Relaxed point defects in Ag2CdSiSe4 (Pmn21)

Each is one defect in a periodic cell, named by the atoms that it adds and removes. Nearby atoms may have rearranged, and its site needn't be the most stable one. Unless it was free, the lattice is the bulk crystal's, which may come from another functional.

Si in place of one Se atom (Ag12Cd6Se23Si7, charge -2), relaxed in r2SCAN:
48
Lattice="0 7.3476 -6.9251 8.0676 0 -6.9251 -8.0676 -7.3476 -6.9251" pbc="T T T"
Se 0.028 -2.241 -18.604
Se 2.19 1.252 -18.111
Ag -2.149 -1.297 -17.346
Se 4.153 2.317 -15.122
Se -0.033 -4.506 -14.814
Se -1.863 -1.245 -14.729
Se 1.831 -1.218 -14.675
Se -0.075 2.781 -14.698
Cd 3.717 4.844 -14.149
Cd -4.031 -2.698 -14.04
Si -0.015 -2.391 -13.985
Ag 2.006 1.429 -13.866
Ag -2.009 1.264 -13.766
Se 0.047 -2.26 -11.706
Se 4.051 4.471 -11.359
Se -4.024 -2.848 -11.321
Se 2.263 1.186 -11.269
Se -2.142 -6.068 -11.198
Se -2.152 1.164 -11.178
Se 5.917 1.215 -11.199
Si -4.028 -4.96 -10.482
Si -3.987 2.358 -10.466
Si 4.054 2.393 -10.493
Cd 0.089 2.622 -10.541
Cd 0.045 -4.579 -10.418
Ag 2.095 5.983 -10.405
Ag -2.046 -1.383 -10.293
Ag -5.932 -1.296 -10.34
Ag 2.133 -1.478 -10.198
Se -4.063 -5.068 -8.196
Se 3.945 2.268 -8.203
Si 1.761 -1.068 -7.878
Se 0.07 2.918 -7.841
Se 1.895 6.168 -7.768
Se -1.909 -1.284 -7.707
Se 6.212 -1.201 -7.716
Cd -4.047 -2.669 -7.088
Si 0.102 -2.349 -7.068
Si 0.013 5.043 -7.059
Ag -6.196 -5.998 -6.861
Ag 1.739 1.108 -6.889
Ag -1.794 1.278 -6.889
Ag 6.06 1.338 -6.9
Se -0.034 -2.352 -4.718
Se -4.001 -2.899 -4.418
Se 2.207 1.242 -4.279
Cd 0.014 2.693 -3.672
Ag -2.088 -1.347 -3.381

Si in place of one Ag atom (Ag11Cd6Se24Si7, charge +3), loosely relaxed in r2SCAN:
48
Lattice="0 7.3476 -6.9251 8.0676 0 -6.9251 -8.0676 -7.3476 -6.9251" pbc="T T T"
Se -0.038 -2.207 -18.546
Ag -2.221 -1.385 -17.289
Se 3.981 2.141 -15.265
Se -0.029 2.819 -14.79
Se 0.176 -4.73 -14.673
Se -1.722 -1.411 -14.725
Se 1.933 -1.27 -14.713
Cd 3.978 4.534 -14.039
Cd -3.87 -2.733 -13.874
Si 0.158 -2.422 -13.888
Ag -1.827 1.175 -13.822
Ag 1.89 1.325 -13.78
Se 0.093 -2.271 -11.637
Se -5.893 1.305 -11.567
Se 5.843 1.232 -11.276
Se 3.937 4.494 -11.334
Se -4.09 -2.866 -11.197
Se -2.128 1.155 -11.25
Se 2.185 1.211 -11.2
Se -2.269 -6.165 -11.131
Si -3.915 2.4 -10.6
Cd 0.025 2.681 -10.589
Si -4.153 -5.027 -10.537
Cd -0.164 -4.612 -10.52
Si 4.013 2.399 -10.494
Ag -6.006 -1.203 -10.398
Ag -2.071 -1.376 -10.349
Ag 2.165 -1.273 -10.283
Ag 2.079 6.064 -10.34
Se 3.989 2.315 -8.183
Se -4.096 -5.207 -8.044
Se 0.105 3.061 -7.878
Se -1.805 -1.178 -7.771
Se 1.868 -1.265 -7.721
Se 6.096 -1.178 -7.742
Se 1.836 6.403 -7.687
Si -6.038 -6.016 -7.025
Cd -3.913 -2.586 -7.011
Si 0.002 -2.385 -7.025
Ag 1.826 1.279 -6.978
Ag -1.852 1.466 -6.966
Si -0.132 5.113 -6.965
Ag 6.052 1.326 -6.85
Se -0.024 -2.283 -4.742
Se -4.017 -2.827 -4.379
Se 2.105 1.199 -4.337
Cd -0.07 2.651 -3.813
Ag -2.086 -1.273 -3.426

Si in place of one Ag atom (Ag11Cd6Se24Si7, charge +2, atomic moments summing to 0.6 μB), loosely relaxed in r2SCAN:
48
Lattice="0 7.3476 -6.9251 8.0676 0 -6.9251 -8.0676 -7.3476 -6.9251" pbc="T T T"
Se 0.017 -2.24 -18.575
Ag -2.145 -1.382 -17.296
Se 4.001 2.218 -15.203
Se -0.054 2.817 -14.802
Se 0.08 -4.519 -14.744
Se -1.823 -1.283 -14.703
Se 1.892 -1.202 -14.731
Cd 4.044 4.613 -14.018
Cd -3.921 -2.779 -13.933
Si 0.067 -2.313 -13.935
Ag -1.938 1.271 -13.795
Ag 1.887 1.353 -13.808
Se 0.041 -2.234 -11.666
Se -5.863 1.342 -11.474
Se 3.997 4.477 -11.321
Se -4.092 -2.885 -11.236
Se -2.152 1.18 -11.215
Se 2.201 1.207 -11.222
Se 5.878 1.217 -11.246
Se -2.245 -6.152 -11.14
Cd -0.098 -4.609 -10.553
Cd 0.034 2.657 -10.575
Si -4.133 -5.024 -10.512
Si -3.947 2.418 -10.546
Si 4.035 2.37 -10.491
Ag -2.111 -1.369 -10.351
Ag -5.963 -1.159 -10.426
Ag 2.089 6.01 -10.363
Ag 2.132 -1.289 -10.309
Se 4.023 2.229 -8.191
Se -4.155 -5.138 -8.071
Se 0.04 2.922 -7.87
Se -1.829 -1.21 -7.769
Se 1.862 -1.273 -7.732
Se 6.212 -1.192 -7.733
Se 1.931 6.12 -7.745
Si -6.158 -6.047 -7.06
Cd -3.988 -2.576 -7.009
Si -0.002 -2.4 -7.032
Si -0.024 5.011 -7.004
Ag 1.853 1.271 -6.933
Ag -1.896 1.382 -6.925
Ag 6.147 1.337 -6.85
Se -0.016 -2.31 -4.75
Se -4.007 -2.806 -4.363
Se 2.116 1.185 -4.298
Cd -0.049 2.673 -3.722
Ag -2.061 -1.285 -3.405

Si in place of one Cd atom (Ag12Cd5Se24Si7, charge +2), relaxed in r2SCAN:
48
Lattice="0 7.3476 -6.9251 8.0676 0 -6.9251 -8.0676 -7.3476 -6.9251" pbc="T T T"
Se 1.873 1.372 -18.028
Ag -1.985 -1.374 -17.182
Se 3.986 2.296 -15.115
Se -0.007 2.881 -15.058
Se 0.024 -4.565 -14.902
Se -1.825 -1.28 -14.556
Se 1.852 -1.264 -14.522
Cd -4.073 -2.745 -14.009
Si 0.017 -2.513 -14.008
Ag -1.906 1.34 -13.883
Ag 1.849 1.36 -13.851
Cd 4.074 4.691 -13.943
Se 0.019 -2.588 -11.556
Se -4.08 -2.774 -11.276
Se -2.361 1.224 -11.285
Se 2.169 1.26 -11.258
Se 4.071 4.518 -11.258
Se 5.882 1.17 -11.237
Se -1.888 -5.954 -11.101
Cd -0.073 2.61 -10.556
Si -0.009 -4.64 -10.501
Si 4.059 2.376 -10.487
Si -3.985 -4.858 -10.421
Ag -2.065 -1.296 -10.412
Ag 2.1 -1.246 -10.357
Si -4.108 2.477 -10.448
Ag 2.043 5.972 -10.382
Ag -6.083 -1.32 -10.205
Se -4.075 -5.085 -8.158
Se 4.075 2.214 -8.196
Se -0.007 2.859 -7.884
Se -1.854 -1.167 -7.822
Se 1.895 -1.184 -7.768
Se 6.227 -1.204 -7.754
Se 1.868 6.117 -7.771
Si 0.014 -2.278 -7.154
Cd -3.947 -2.687 -7.067
Si 0.009 4.98 -7.052
Ag -1.936 1.385 -6.886
Ag 1.905 1.388 -6.895
Ag -6.271 -6.089 -6.821
Ag 6.234 1.317 -6.829
Se -0.004 -2.395 -4.876
Se 0.027 5.014 -4.757
Se -4.057 -2.794 -4.378
Se 2.409 1.171 -4.33
Cd 0.077 2.556 -3.802
Ag -2.018 -1.356 -3.435
